Relaxed structures: I4/mmm Ba2ZnN2(001) on Fm-3m NaBr(100)

1 cell of Ba2ZnN2(001) on 1 of NaBr(100), with [100] along [011]; the film is strained by +0.5% and +0.5% in the plane and +0.0% along its normal. The learned potential PET-MAD placed the film on the substrate, for up to three pairs of terminations. DFT then relaxed up to 6 Å on each side of the interface, with the rest of the substrate held and the rest of the film rigid, and the same atoms of each slab alone.

The interface (8 Ba, 7 Br, 8 N, 7 Na and 4 Zn atoms), relaxed in r2SCAN+rVV10:
34
Lattice="4.165 0 0 0 4.165 0 0 0 57.6" pbc="T T F"
Br 2.084 2.077 6.734
Na 0.003 4.162 6.864
Na 2.091 2.085 9.725
Br 0 4.162 9.762
Na 0 0 12.695
Br 2.083 2.083 12.695
Br 0 0 15.64
Na 2.083 2.083 15.64
Na 0 0 18.585
Br 2.083 2.083 18.585
Na 2.089 2.065 21.484
Br 0.007 4.146 21.579
Br 2.09 2.038 24.381
Na 0.006 4.11 24.931
Ba 2.071 1.963 27.492
N 0.016 4.136 27.587
Zn 4.144 4.016 29.4
N 4.115 3.926 31.218
Ba 2.044 1.882 31.415
Ba 4.124 3.958 33.837
N 2.041 1.875 34.017
Zn 2.041 1.875 35.843
N 2.041 1.875 37.67
Ba 4.124 3.957 37.849
Ba 2.041 1.875 40.293
N 4.124 3.958 40.472
Zn 4.124 3.957 42.299
N 4.124 3.958 44.126
Ba 2.041 1.875 44.305
Ba 4.121 3.957 46.73
N 2.038 1.881 46.868
Zn 2.045 1.875 48.686
N 2.052 1.873 50.492
Ba 4.135 3.956 50.868

The strained slab of I4/mmm Ba2ZnN2(001) alone (8 Ba, 8 N and 4 Zn atoms), relaxed in r2SCAN+rVV10:
20
Lattice="4.165 0 0 0 4.165 0 0 0 38.4" pbc="T T F"
Ba 1.855 1.807 7.47
N 3.526 3.903 7.787
Zn 3.951 3.872 9.551
N 0.028 3.851 11.352
Ba 1.99 1.774 11.526
Ba 4.093 3.852 13.958
N 2.01 1.77 14.137
Zn 2.01 1.769 15.964
N 2.01 1.77 17.791
Ba 4.093 3.852 17.97
Ba 2.01 1.77 20.414
N 4.093 3.852 20.593
Zn 4.093 3.852 22.42
N 4.093 3.852 24.246
Ba 2.01 1.77 24.426
Ba 4.09 3.851 26.85
N 2.007 1.776 26.989
Zn 2.014 1.77 28.806
N 2.021 1.768 30.612
Ba 4.104 3.851 30.989
